Relaxed surfaces of Be8F16BCl3 (P6/m)

Miller indices refer to the conventional cell with roughly a = 10.1 Å, c = 10.6 Å. A slab's termination, or an adsorbate's site, needn't be the most stable one. Unless it was free, the lattice is the bulk crystal's, which may come from another functional.

A (0001) slab (2 B, 16 Be, 6 Cl and 32 F atoms), relaxed in r2SCAN with the first 20 atoms held:
56
Lattice="10.0062 0 0 -5.0031 8.6656 0 0 0 20.9964" pbc="T T F"
Be 2.651 1.221 10.387
Be 7.623 1.686 10.387
Be 0.268 2.907 10.387
Be 5.003 2.889 10.379
Be 0 5.777 10.379
Be 4.735 5.759 10.387
Be -2.62 6.98 10.387
Be 2.352 7.445 10.387
F 7.483 0.231 10.891
F 3.987 1.835 10.871
F 1.462 2.07 10.891
F -1.061 2.301 10.891
F 6.424 2.535 10.871
F 4.599 4.295 10.871
F 0.404 4.37 10.871
F -1.421 6.13 10.871
F 6.065 6.365 10.891
F 3.541 6.596 10.891
F 1.016 6.831 10.871
F -2.48 8.434 10.891
F 7.486 0.22 6.774
F 3.97 1.852 6.784
F 1.451 2.073 6.774
F -1.069 2.293 6.774
F 6.417 2.512 6.784
F 4.622 4.302 6.784
F 0.381 4.364 6.784
F -1.414 6.154 6.784
F 6.073 6.373 6.774
F 3.552 6.593 6.774
F 1.033 6.814 6.784
F -2.483 8.445 6.774
Be 2.644 1.231 7.277
Be 7.618 1.674 7.277
Be 0.256 2.905 7.277
Be 5.003 2.889 7.274
Be 0 5.777 7.274
Be 4.747 5.76 7.277
Be -2.615 6.991 7.277
Be 2.359 7.434 7.277
F 2.635 1.222 8.832
F 7.63 1.671 8.832
F 0.259 2.893 8.832
F 5.003 2.889 8.827
F 0 5.777 8.827
F 4.744 5.772 8.832
F -2.627 6.995 8.832
F 2.368 7.443 8.832
Cl 6.179 1.606 14.251
Cl 3.305 2.511 14.251
B 5.003 2.889 14.251
Cl -0.522 4.117 14.251
Cl 5.525 4.548 14.251
B 0 5.777 14.251
Cl 1.699 6.155 14.251
Cl -1.176 7.059 14.251

A (10-12) slab (6 B, 48 Be, 18 Cl and 96 F atoms), relaxed in r2SCAN with the first 108 atoms held:
168
Lattice="10.0062 0 0 0 20.4164 0 0 0 30.7054" pbc="T T F"
Be 2.62 0.602 11.203
F 1.421 1.579 11.164
F 3.942 1.391 11.305
F 0.404 14.04 11.311
Be 7.654 0.207 11.448
F 6.465 1.194 11.427
F 4.599 13.976 11.35
F 2.366 17.731 11.416
F 8.99 0.984 11.534
Cl 3.845 7.207 11.612
F 7.376 17.342 11.658
Cl 6.707 6.404 12.112
B 5.003 6.104 12.299
F 6.424 12.482 12.281
F 0 16.312 12.299
F 4.738 16.309 12.301
F 8.945 12.273 12.387
F 2.48 20.05 12.399
F 1.462 12.076 12.51
Be 5.003 13.042 12.511
Be 0.268 13.053 12.495
F 7.527 19.657 12.644
F 3.987 11.888 12.651
Be 2.352 18.551 12.739
Cl 0.546 5.055 12.952
Be 7.386 18.156 12.985
Be 7.623 12.017 13.14
Cl 4.457 4.701 13.173
Be 2.651 11.622 13.386
F 7.483 10.516 13.481
F 1.016 18.285 13.474
Be 0 17.131 13.614
Be 4.735 17.12 13.63
F 3.541 18.097 13.615
F 2.523 10.123 13.726
F 6.065 17.9 13.738
B 0 3.652 13.826
F 0.265 13.864 13.824
F 5.003 13.86 13.826
F 8.586 17.691 13.844
Cl 8.302 3.352 14.013
Cl 1.158 2.549 14.513
F 7.634 12.831 14.467
F 6.019 8.772 14.591
F 8.544 8.562 14.698
Be 7.355 9.549 14.677
F 2.637 12.441 14.709
F 1.061 8.366 14.82
F 4.599 16.133 14.814
F 0.404 16.196 14.775
Be 2.383 9.155 14.922
F 3.583 8.178 14.961
Be 0.268 14.698 15.138
Be 5.003 14.679 15.14
Be 5.003 8.138 15.565
Be 9.738 8.118 15.568
F 6.424 14.639 15.744
Be 7.623 13.662 15.783
F 9.602 6.62 15.931
F 5.407 6.684 15.891
F 8.945 14.451 15.886
F 7.369 10.375 15.996
Be 2.651 13.268 16.029
F 1.462 14.255 16.008
F 3.987 14.044 16.115
F 2.373 9.986 16.238
Cl 8.848 20.267 16.193
Cl 1.704 19.465 16.693
F 1.421 5.126 16.861
F 5.003 8.956 16.88
F 9.741 8.953 16.882
B 0 19.165 16.88
F 3.942 4.916 16.968
F 7.483 12.694 16.98
F 6.465 4.72 17.09
Be 0 5.686 17.092
Be 5.271 5.697 17.076
F 8.99 4.532 17.231
F 2.523 12.301 17.224
Be 7.355 11.195 17.319
Cl 5.549 18.115 17.533
Be 2.383 10.8 17.565
Be 2.62 4.66 17.721
Cl 9.46 17.762 17.753
Be 7.654 4.266 17.966
F 2.48 3.159 18.062
F 6.019 10.929 18.054
Be 5.003 9.775 18.194
Be 9.738 9.764 18.21
F 8.544 10.741 18.196
F 7.527 2.767 18.306
F 1.061 10.544 18.318
F 0 6.504 18.406
F 5.268 6.508 18.404
F 3.583 10.335 18.425
B 5.003 16.713 18.406
Cl 3.299 16.413 18.593
F 2.63 5.475 19.047
Cl 6.161 15.61 19.093
F 1.016 1.416 19.171
F 3.541 1.206 19.278
Be 2.352 2.193 19.257
F 7.64 5.085 19.29
F 6.065 1.01 19.4
F 5.407 8.84 19.355
F 9.602 8.777 19.394
F 8.586 0.822 19.541
Be 7.386 1.799 19.503
F 9.355 0.728 6.758
F 1.447 19.927 7.718
F 3.986 19.642 7.79
Be 9.945 0.089 7.893
F 6.56 19.499 7.877
Be 5.296 20.167 8.169
F 9.121 19.147 8.305
Be 2.557 19.403 8.558
Be 7.753 18.958 8.848
F 2.49 17.903 8.9
Cl 7.639 12.608 8.954
F 7.424 17.488 9.149
F -0.001 0.868 9.244
F 5.294 0.908 9.171
Cl 4.933 11.297 9.153
B 6.656 11.24 9.395
F 2.796 20.183 9.894
F 1.049 16.118 10.009
Cl 7.392 9.817 10.068
F 3.574 15.951 10.102
Be 2.364 16.914 10.092
F 7.465 19.798 10.14
F 8.613 15.575 10.345
F 6.084 15.688 10.263
Be 7.383 16.503 10.347
F 9.553 3.155 10.369
Be 9.964 1.787 10.518
Be 5.241 1.275 10.636
Be 0.017 15.496 10.977
Be 4.741 15.467 10.992
Be 5.265 7.35 19.714
Be 9.99 7.321 19.728
Be 4.765 1.126 20.07
Be 0.042 0.613 20.188
F 0.454 19.662 20.336
Be 2.623 6.314 20.359
F 3.922 7.129 20.442
F 1.394 7.242 20.36
F 2.541 3.019 20.565
Be 7.642 5.903 20.614
F 6.432 6.866 20.603
Cl 2.614 13 20.637
F 8.957 6.698 20.696
F 7.211 2.634 20.811
B 3.35 11.577 21.311
F 0.001 1.532 21.462
F 4.712 1.492 21.534
F 2.582 5.329 21.557
Cl 5.073 11.52 21.553
F 7.516 4.914 21.805
Cl 2.367 10.209 21.751
Be 2.253 3.859 21.858
Be 7.449 3.414 22.147
F 0.885 3.67 22.401
Be 4.71 2.65 22.537
Be 0.061 2.311 22.812
F 3.447 3.318 22.828
F 6.02 3.175 22.916
F 8.559 2.89 22.987
F 0.651 1.672 23.948

A (0001) slab (4 B, 32 Be, 12 Cl and 64 F atoms), relaxed in r2SCAN:
112
Lattice="10.0062 0 0 0 17.3312 0 0 0 24.3316" pbc="T T F"
Cl 4.509 12.813 6.726
Cl 0.494 13.184 6.726
Cl 1.091 10.232 6.802
Cl 8.24 11.189 6.784
B 9.944 11.536 6.77
B 5.066 14.461 6.77
Cl 6.769 14.807 6.784
Cl 3.912 15.764 6.802
F 7.476 0.19 10.103
F 4.013 1.853 10.113
F 1.497 2.112 10.104
F 8.977 2.228 10.102
F 6.463 2.51 10.116
F 4.668 4.306 10.105
F 0.335 4.36 10.105
F 8.546 6.156 10.116
F 6.033 6.437 10.102
F 3.506 6.554 10.104
F 0.99 6.812 10.113
F 7.534 8.476 10.103
F 2.469 8.866 10.103
F 9.034 10.512 10.137
F 6.512 10.792 10.113
F 3.981 10.898 10.111
F 1.466 11.195 10.141
F 5.348 13.034 10.128
F 9.661 12.963 10.128
F 3.537 14.802 10.141
F 1.022 15.099 10.111
F 8.497 15.205 10.113
F 5.975 15.485 10.137
F 2.534 17.131 10.103
Be 2.678 1.251 10.606
Be 7.644 1.641 10.606
Be 0.269 2.898 10.605
Be 5.047 2.893 10.596
Be 4.735 5.767 10.605
Be 9.962 5.773 10.596
Be 7.366 7.025 10.606
Be 2.325 7.414 10.606
Be 7.686 9.921 10.614
Be 2.645 10.314 10.615
Be 0.049 11.558 10.633
Be 5.279 11.568 10.615
Be 4.954 14.438 10.633
Be 9.731 14.428 10.615
Be 2.358 15.683 10.615
Be 7.323 16.075 10.614
F 5.045 2.899 12.15
F 9.964 5.767 12.15
F 2.667 1.246 12.162
F 7.657 1.632 12.161
F 0.268 2.894 12.16
F 4.735 5.772 12.16
F 7.352 7.034 12.161
F 2.336 7.419 12.162
F 7.671 9.912 12.17
F 2.654 10.298 12.17
F 0.042 11.565 12.182
F 5.271 11.559 12.171
F 4.961 14.432 12.182
F 9.738 14.438 12.171
F 2.349 15.699 12.17
F 7.339 16.085 12.17
Be 2.683 1.256 13.718
Be 7.648 1.648 13.717
Be 0.275 2.903 13.716
Be 5.052 2.893 13.699
Be 4.728 5.763 13.716
Be 9.957 5.773 13.699
Be 7.361 7.018 13.717
Be 2.32 7.41 13.718
Be 7.681 9.917 13.725
Be 2.641 10.306 13.726
Be 0.044 11.558 13.735
Be 5.272 11.564 13.727
Be 4.959 14.439 13.735
Be 9.738 14.433 13.727
Be 2.362 15.691 13.726
Be 7.328 16.08 13.725
F 7.472 0.201 14.229
F 4.031 1.846 14.195
F 1.509 2.127 14.218
F 8.984 2.232 14.221
F 6.47 2.53 14.191
F 4.658 4.297 14.204
F 0.345 4.368 14.204
F 8.54 6.136 14.191
F 6.025 6.434 14.221
F 3.494 6.539 14.218
F 0.972 6.82 14.195
F 7.537 8.465 14.229
F 2.473 8.856 14.228
F 9.016 10.519 14.219
F 6.5 10.778 14.228
F 3.974 10.894 14.23
F 1.46 11.176 14.216
F 5.338 13.025 14.227
F 9.671 12.971 14.227
F 3.543 14.821 14.216
F 1.029 15.103 14.23
F 8.509 15.219 14.228
F 5.993 15.478 14.219
F 2.53 17.141 14.228
Cl 6.094 1.567 17.529
Cl 3.237 2.524 17.548
Cl 1.766 6.142 17.548
Cl 8.915 7.099 17.529
B 4.94 2.871 17.561
Cl 9.512 4.147 17.606
Cl 5.497 4.519 17.606
B 0.063 5.795 17.561
